Relaxed surfaces of ZnIn2SnAs4 (I-42m)

Miller indices refer to the conventional cell with roughly a = 6.1 Å, c = 12.1 Å. A slab's termination, or an adsorbate's site, needn't be the most stable one. Unless it was free, the lattice is the bulk crystal's, which may come from another functional.

A (102) slab with O added as an adsorbate (16 As, 8 In, 1 O, 4 Sn and 4 Zn atoms), relaxed in RPBE with the first 16 atoms held:
33
Lattice="6.1326 0 0 0 17.3557 0 0 0 21.0282" pbc="T T F"
As 1.584 4.297 5.741
As 1.578 12.889 5.678
As 1.427 0.013 5.78
As 1.468 8.77 5.796
In 2.807 6.597 6.527
Zn 2.759 10.844 6.491
In 2.77 15.11 6.462
Sn 2.786 2.084 6.565
In 0.081 4.345 8.023
In 0.219 12.963 7.992
Zn 0.163 17.307 8.018
Sn 0.166 8.741 8.119
As 4.646 10.856 8.15
As 4.818 15.241 8.186
As 4.797 2.044 8.27
As 4.711 6.55 8.376
As 1.651 17.31 10.134
As 1.71 4.421 10.248
As 1.66 13.028 10.338
As 1.704 8.589 10.366
Sn 3.267 15.149 10.39
In 3.153 2.147 10.501
Zn 3.182 6.524 10.481
In 3.323 10.824 10.607
Sn 5.829 4.333 11.932
In 5.728 8.516 12.049
In 5.895 17.302 11.98
Zn 6.117 13.44 12.116
As 4.391 6.297 12.738
As 4.638 2.16 12.801
As 4.52 15.194 12.75
As 4.555 10.693 13.119
O 5.915 11.814 13.129

A (102) slab with O added as an adsorbate (16 As, 8 In, 1 O, 4 Sn and 4 Zn atoms), relaxed in RPBE with the first 16 atoms held:
33
Lattice="6.1326 0 0 0 17.3557 0 0 0 21.0282" pbc="T T F"
As 1.584 4.297 5.741
As 1.578 12.889 5.678
As 1.427 0.013 5.78
As 1.468 8.77 5.796
In 2.807 6.597 6.527
Zn 2.759 10.844 6.491
In 2.77 15.11 6.462
Sn 2.786 2.084 6.565
In 0.081 4.345 8.023
In 0.219 12.963 7.992
Zn 0.163 17.307 8.018
Sn 0.166 8.741 8.119
As 4.646 10.856 8.15
As 4.818 15.241 8.186
As 4.797 2.044 8.27
As 4.711 6.55 8.376
As 1.741 17.315 10.099
As 1.695 4.486 10.28
As 1.738 8.642 10.327
As 1.569 13.003 10.376
Sn 3.252 15.09 10.378
Zn 3.19 6.576 10.491
In 3.279 10.9 10.526
In 3.208 2.231 10.608
Sn 5.769 4.613 11.944
In 5.825 8.816 12.028
Zn 5.816 12.969 12.024
In 0.034 16.808 12.016
As 4.42 6.659 12.738
As 4.481 14.984 12.752
As 4.62 10.985 12.856
O 5.991 1.294 13.043
As 4.638 2.434 13.037

A (102) slab with O added as an adsorbate (16 As, 8 In, 1 O, 4 Sn and 4 Zn atoms), relaxed in RPBE with the first 16 atoms held:
33
Lattice="6.1326 0 0 0 17.3557 0 0 0 21.0282" pbc="T T F"
As 1.584 4.297 5.741
As 1.578 12.889 5.678
As 1.427 0.013 5.78
As 1.468 8.77 5.796
In 2.807 6.597 6.527
Zn 2.759 10.844 6.491
In 2.77 15.11 6.462
Sn 2.786 2.084 6.565
In 0.081 4.345 8.023
In 0.219 12.963 7.992
Zn 0.163 17.307 8.018
Sn 0.166 8.741 8.119
As 4.646 10.856 8.15
As 4.818 15.241 8.186
As 4.797 2.044 8.27
As 4.711 6.55 8.376
As 1.943 4.472 10.127
As 1.558 17.27 10.189
As 1.756 8.634 10.337
As 1.546 12.982 10.365
Sn 3.18 15.1 10.381
Zn 3.297 6.624 10.491
In 3.278 10.91 10.522
In 3.181 2.027 10.627
Sn 0.089 4.899 11.885
In 5.855 8.835 12.048
Zn 5.792 12.959 12.006
In 5.773 17.057 12.044
O 6.072 3.021 12.6
As 4.42 14.918 12.727
As 4.517 6.596 12.77
As 4.599 10.965 12.863
As 4.622 1.953 12.967

A (102) slab (16 As, 8 In, 4 Sn and 4 Zn atoms), relaxed in RPBE with the first 16 atoms held:
32
Lattice="6.1326 0 0 0 17.3557 0 0 0 21.0282" pbc="T T F"
As 1.584 4.297 5.741
As 1.578 12.889 5.678
As 1.427 0.013 5.78
As 1.468 8.77 5.796
In 2.807 6.597 6.527
Zn 2.759 10.844 6.491
In 2.77 15.11 6.462
Sn 2.786 2.084 6.565
In 0.081 4.345 8.023
In 0.219 12.963 7.992
Zn 0.163 17.307 8.018
Sn 0.166 8.741 8.119
As 4.646 10.856 8.15
As 4.818 15.241 8.186
As 4.797 2.044 8.27
As 4.711 6.55 8.376
As 1.648 17.336 10.145
As 1.728 4.473 10.257
As 1.75 8.637 10.339
As 1.57 13.029 10.386
Sn 3.228 15.14 10.406
In 3.152 2.181 10.504
Zn 3.217 6.571 10.503
In 3.28 10.918 10.534
Sn 5.855 4.443 11.964
Zn 5.808 13.06 12.047
In 5.879 17.292 11.994
In 5.832 8.761 12.058
As 4.482 6.51 12.737
As 4.522 15.134 12.729
As 4.661 2.23 12.792
As 4.654 10.988 12.841

A (102) slab with CO added as an adsorbate (16 As, 1 C, 8 In, 1 O, 4 Sn and 4 Zn atoms), relaxed in RPBE with the first 16 atoms held:
34
Lattice="6.1326 0 0 0 17.3557 0 0 0 21.0282" pbc="T T F"
As 1.584 4.297 5.741
As 1.578 12.889 5.678
As 1.427 0.013 5.78
As 1.468 8.77 5.796
In 2.807 6.597 6.527
Zn 2.759 10.844 6.491
In 2.77 15.11 6.462
Sn 2.786 2.084 6.565
In 0.081 4.345 8.023
In 0.219 12.963 7.992
Zn 0.163 17.307 8.018
Sn 0.166 8.741 8.119
As 4.646 10.856 8.15
As 4.818 15.241 8.186
As 4.797 2.044 8.27
As 4.711 6.55 8.376
As 1.64 17.319 10.151
As 1.734 4.452 10.257
As 1.753 8.622 10.337
As 1.574 13.018 10.384
Sn 3.23 15.132 10.403
In 3.157 2.156 10.507
Zn 3.219 6.551 10.501
In 3.277 10.905 10.533
Sn 5.863 4.421 11.964
Zn 5.812 13.017 12.04
In 5.833 8.744 12.052
In 5.916 17.268 12.054
As 4.492 6.489 12.737
As 4.526 15.099 12.723
As 4.659 2.216 12.793
As 4.647 10.963 12.844
C 1.396 17.122 14.651
O 1.748 17.014 15.728

A (102) slab with CO added as an adsorbate (16 As, 1 C, 8 In, 1 O, 4 Sn and 4 Zn atoms), relaxed in RPBE with the first 16 atoms held:
34
Lattice="6.1326 0 0 0 17.3557 0 0 0 21.0282" pbc="T T F"
As 1.584 4.297 5.741
As 1.578 12.889 5.678
As 1.427 0.013 5.78
As 1.468 8.77 5.796
In 2.807 6.597 6.527
Zn 2.759 10.844 6.491
In 2.77 15.11 6.462
Sn 2.786 2.084 6.565
In 0.081 4.345 8.023
In 0.219 12.963 7.992
Zn 0.163 17.307 8.018
Sn 0.166 8.741 8.119
As 4.646 10.856 8.15
As 4.818 15.241 8.186
As 4.797 2.044 8.27
As 4.711 6.55 8.376
As 1.647 17.303 10.155
As 1.731 4.454 10.257
As 1.752 8.632 10.341
As 1.557 13.015 10.381
Sn 3.239 15.105 10.406
In 3.144 2.154 10.502
Zn 3.211 6.561 10.497
In 3.286 10.924 10.53
Sn 5.852 4.419 11.955
In 5.871 17.278 12
In 5.828 8.738 12.054
Zn 5.943 13.043 12.22
As 4.484 6.486 12.733
As 4.521 15.118 12.735
As 4.65 2.216 12.792
As 4.641 10.956 12.847
C 0.963 13.056 14.199
O 1.186 12.927 15.311
